Relaxed structures: P-6m2 NbN(10-10) on Pm-3m YMg(110)

12 cells of NbN(10-10) on 5 of YMg(110), with [1-21-1] along [1-1-2]; the film is strained by +2.4% and −1.8% in the plane and −0.1% along its normal. The learned potential PET-MAD placed the film on the substrate, for up to three pairs of terminations. DFT then relaxed up to 6 Å on each side of the interface, with the rest of the substrate held and the rest of the film rigid, and the same atoms of each slab alone.

The interface (25 Mg, 60 N, 60 Nb and 25 Y atoms), relaxed in r2SCAN+rVV10:
170
Lattice="-7.6049 5.3775 0 -3.8025 -10.755 0 0 0 38.4" pbc="T T F"
Mg -5.705 -8.076 7.362
Mg -9.508 -2.698 7.362
Mg -5.705 -2.698 7.362
Mg -1.903 -2.698 7.362
Mg -5.705 2.679 7.362
Y -7.606 -5.388 7.522
Y -3.804 -5.388 7.522
Y -7.606 -0.011 7.522
Y -3.804 -0.011 7.522
Y -7.606 5.367 7.522
Y -3.807 -8.068 10.031
Y -7.609 -2.69 10.031
Y -3.807 -2.69 10.031
Y -7.609 2.687 10.031
Y -3.807 2.687 10.031
Mg -9.506 -5.378 10.118
Mg -5.704 -5.378 10.118
Mg -1.901 -5.378 10.118
Mg -5.704 0 10.118
Mg -1.901 0 10.118
Mg -5.704 -8.066 12.747
Y -7.605 -5.377 12.747
Y -3.803 -5.378 12.747
Mg -9.506 -2.689 12.747
Mg -5.704 -2.689 12.747
Mg -1.901 -2.689 12.747
Y -7.605 0 12.747
Y -3.803 0 12.747
Y 0 0 12.747
Mg -5.704 2.689 12.747
Mg -5.801 -5.35 15.35
Mg -9.54 -5.346 15.328
Mg -1.828 0.023 15.309
Y -3.836 -7.997 15.401
Y -3.796 -2.67 15.361
Mg -5.686 0.005 15.404
Y -7.541 2.707 15.441
Y -3.816 2.692 15.39
Mg -1.903 -5.322 15.519
Y -7.667 -2.65 15.461
Y -7.84 -5.178 18.045
Y -4.116 -5.162 18.043
Y -3.578 -0.138 17.971
Mg -5.809 -7.987 18.119
Y -11.373 -5.341 18.065
Mg -1.651 -2.861 18.099
Mg -5.68 -2.488 18.202
Mg -9.995 -2.388 18.233
Y -7.379 -0.016 18.154
Mg -5.51 2.645 18.173
N -10.711 -3.605 20.035
N -4.122 -2.696 20.041
N -9.806 -0.87 20.011
N -6.034 0.94 20.039
N -8.829 -7.099 20.06
N -6.933 -1.711 20.062
N -3.17 0.055 20.148
N -8.846 1.797 20.092
N -7.9 4.528 20.131
N -5.973 -8.035 20.189
N -4.992 -5.377 20.157
N -7.852 -4.465 20.164
Nb -4.056 -7.161 20.843
Nb -8.793 -2.666 20.844
Nb -2.205 -1.748 20.835
Nb -5.08 -0.854 20.829
Nb -4.096 1.839 20.84
Nb -6.972 2.729 20.824
Nb -5.056 -9.82 20.864
Nb -6.896 -6.265 20.886
Nb -9.769 -5.35 20.869
Nb -3.114 -4.453 20.888
Nb -5.969 -3.583 20.855
Nb -7.909 0.037 20.941
N -5.511 -2.212 22.547
N -4.576 0.488 22.543
N -4.548 -8.489 22.559
N -7.423 -7.591 22.561
N -3.6 -5.806 22.562
N -6.452 -4.905 22.572
N -9.309 -4.002 22.556
N -2.667 -3.091 22.554
N -8.371 -1.33 22.572
N -1.72 -0.416 22.557
N -7.408 1.394 22.57
N -6.465 4.064 22.55
Nb -5.505 -6.696 23.415
Nb -8.364 -5.796 23.415
Nb -11.217 -4.899 23.411
Nb -4.563 -4.002 23.412
Nb -7.41 -3.11 23.408
Nb -10.26 -2.214 23.407
Nb -3.616 -1.31 23.401
Nb -6.458 -0.418 23.415
Nb -9.32 0.481 23.422
Nb -2.666 1.375 23.408
Nb -5.519 2.275 23.401
Nb -8.369 3.174 23.403
N -5.987 -8.035 25.111
N -8.839 -7.139 25.111
N -5.036 -5.346 25.111
N -7.888 -4.45 25.111
N -10.74 -3.554 25.111
N -4.086 -2.658 25.111
N -6.937 -1.761 25.111
N -9.789 -0.865 25.111
N -3.135 0.031 25.111
N -5.987 0.927 25.111
N -8.839 1.824 25.111
N -7.888 4.512 25.111
Nb -5.04 -9.828 25.96
Nb -4.089 -7.139 25.96
Nb -6.941 -6.243 25.96
Nb -9.793 -5.346 25.96
Nb -3.139 -4.45 25.96
Nb -5.991 -3.554 25.96
Nb -8.842 -2.658 25.96
Nb -2.188 -1.761 25.96
Nb -5.04 -0.865 25.96
Nb -7.892 0.031 25.96
Nb -4.089 1.824 25.96
Nb -6.941 2.72 25.96
N -4.566 -8.482 27.663
N -7.418 -7.586 27.663
N -3.615 -5.793 27.663
N -6.467 -4.897 27.663
N -9.319 -4.001 27.663
N -2.664 -3.104 27.663
N -5.516 -2.208 27.663
N -8.368 -1.312 27.663
N -1.714 -0.416 27.663
N -4.566 0.481 27.663
N -7.418 1.377 27.663
N -6.467 4.066 27.663
Nb -5.516 -6.69 28.52
Nb -8.367 -5.794 28.52
Nb -11.219 -4.897 28.52
Nb -4.565 -4.001 28.52
Nb -7.417 -3.105 28.52
Nb -10.269 -2.209 28.52
Nb -3.614 -1.312 28.52
Nb -6.466 -0.416 28.52
Nb -9.318 0.48 28.52
Nb -2.664 1.376 28.52
Nb -5.516 2.273 28.52
Nb -8.368 3.169 28.52
N -5.989 -8.035 30.206
N -8.841 -7.138 30.206
N -5.038 -5.346 30.206
N -7.89 -4.45 30.206
N -10.742 -3.554 30.206
N -4.088 -2.657 30.206
N -6.939 -1.761 30.206
N -9.791 -0.865 30.206
N -3.137 0.032 30.206
N -5.989 0.928 30.206
N -8.841 1.824 30.206
N -7.89 4.513 30.206
Nb -5.037 -9.824 31.038
Nb -4.086 -7.135 31.038
Nb -6.938 -6.239 31.038
Nb -9.79 -5.343 31.038
Nb -3.136 -4.446 31.038
Nb -5.987 -3.55 31.038
Nb -8.839 -2.654 31.038
Nb -2.185 -1.758 31.038
Nb -5.037 -0.861 31.038
Nb -7.889 0.035 31.038
Nb -4.086 1.827 31.038
Nb -6.938 2.724 31.038

The strained slab of P-6m2 NbN(10-10) alone (60 N and 60 Nb atoms), relaxed in r2SCAN+rVV10:
120
Lattice="-7.6049 5.3775 0 -3.8025 -10.755 0 0 0 24" pbc="T T F"
N -3.158 -8.907 6.606
N -6.009 -8.011 6.606
N -8.861 -7.114 6.606
N -2.207 -6.218 6.606
N -5.059 -5.322 6.606
N -7.911 -4.426 6.606
N -1.256 -3.529 6.605
N -4.108 -2.633 6.606
N -6.96 -1.737 6.606
N -0.306 -0.841 6.606
N -3.158 0.056 6.606
N -6.009 0.952 6.606
Nb -5.059 -9.803 7.196
Nb -4.108 -7.114 7.196
Nb -6.96 -6.218 7.196
Nb -9.812 -5.322 7.196
Nb -3.158 -4.426 7.196
Nb -6.01 -3.529 7.196
Nb -8.862 -2.633 7.196
Nb -2.207 -1.737 7.196
Nb -5.059 -0.841 7.196
Nb -7.911 0.056 7.196
Nb -4.108 1.848 7.196
Nb -6.96 2.744 7.196
N -4.584 -8.459 8.955
N -7.436 -7.563 8.955
N -3.633 -5.77 8.955
N -6.485 -4.874 8.955
N -9.337 -3.978 8.955
N -2.682 -3.081 8.955
N -5.534 -2.185 8.955
N -8.386 -1.289 8.955
N -1.732 -0.393 8.955
N -4.584 0.504 8.955
N -7.436 1.4 8.955
N -6.485 4.089 8.955
Nb -3.633 -10.252 9.794
Nb -2.682 -7.563 9.794
Nb -5.534 -6.667 9.794
Nb -8.386 -5.77 9.794
Nb -1.732 -4.874 9.794
Nb -4.583 -3.978 9.794
Nb -7.435 -3.082 9.794
Nb -0.781 -2.185 9.794
Nb -3.633 -1.289 9.794
Nb -6.485 -0.393 9.794
Nb -2.682 1.4 9.794
Nb -5.534 2.296 9.794
N -3.157 -8.907 11.503
N -6.008 -8.011 11.503
N -8.86 -7.115 11.503
N -2.206 -6.218 11.503
N -5.058 -5.322 11.503
N -7.91 -4.426 11.503
N -1.255 -3.53 11.503
N -4.107 -2.633 11.503
N -6.959 -1.737 11.503
N -0.305 -0.841 11.503
N -3.157 0.055 11.503
N -6.008 0.952 11.503
Nb -5.062 -9.803 12.352
Nb -4.111 -7.115 12.352
Nb -6.963 -6.218 12.352
Nb -9.815 -5.322 12.352
Nb -3.16 -4.426 12.352
Nb -6.012 -3.53 12.352
Nb -8.864 -2.633 12.352
Nb -2.21 -1.737 12.352
Nb -5.062 -0.841 12.352
Nb -7.913 0.055 12.352
Nb -4.111 1.848 12.352
Nb -6.963 2.744 12.352
N -4.587 -8.458 14.055
N -7.439 -7.561 14.055
N -3.637 -5.769 14.055
N -6.489 -4.873 14.055
N -9.34 -3.977 14.055
N -2.686 -3.08 14.055
N -5.538 -2.184 14.055
N -8.39 -1.288 14.055
N -1.735 -0.392 14.055
N -4.587 0.505 14.055
N -7.439 1.401 14.055
N -6.489 4.09 14.055
Nb -3.636 -10.251 14.913
Nb -2.685 -7.562 14.913
Nb -5.537 -6.666 14.913
Nb -8.389 -5.769 14.913
Nb -1.735 -4.873 14.913
Nb -4.587 -3.977 14.913
Nb -7.439 -3.081 14.913
Nb -0.784 -2.184 14.913
Nb -3.636 -1.288 14.913
Nb -6.488 -0.392 14.913
Nb -2.685 1.401 14.913
Nb -5.537 2.297 14.913
N -3.159 -8.907 16.598
N -6.01 -8.011 16.598
N -8.862 -7.114 16.598
N -2.208 -6.218 16.598
N -5.06 -5.322 16.598
N -7.912 -4.426 16.598
N -1.257 -3.529 16.598
N -4.109 -2.633 16.598
N -6.961 -1.737 16.598
N -0.307 -0.841 16.598
N -3.159 0.056 16.598
N -6.01 0.952 16.598
Nb -5.058 -9.8 17.43
Nb -4.108 -7.111 17.43
Nb -6.96 -6.215 17.43
Nb -9.812 -5.318 17.43
Nb -3.157 -4.422 17.43
Nb -6.009 -3.526 17.43
Nb -8.861 -2.63 17.43
Nb -2.207 -1.733 17.43
Nb -5.058 -0.837 17.43
Nb -7.91 0.059 17.43
Nb -4.108 1.852 17.43
Nb -6.96 2.748 17.43
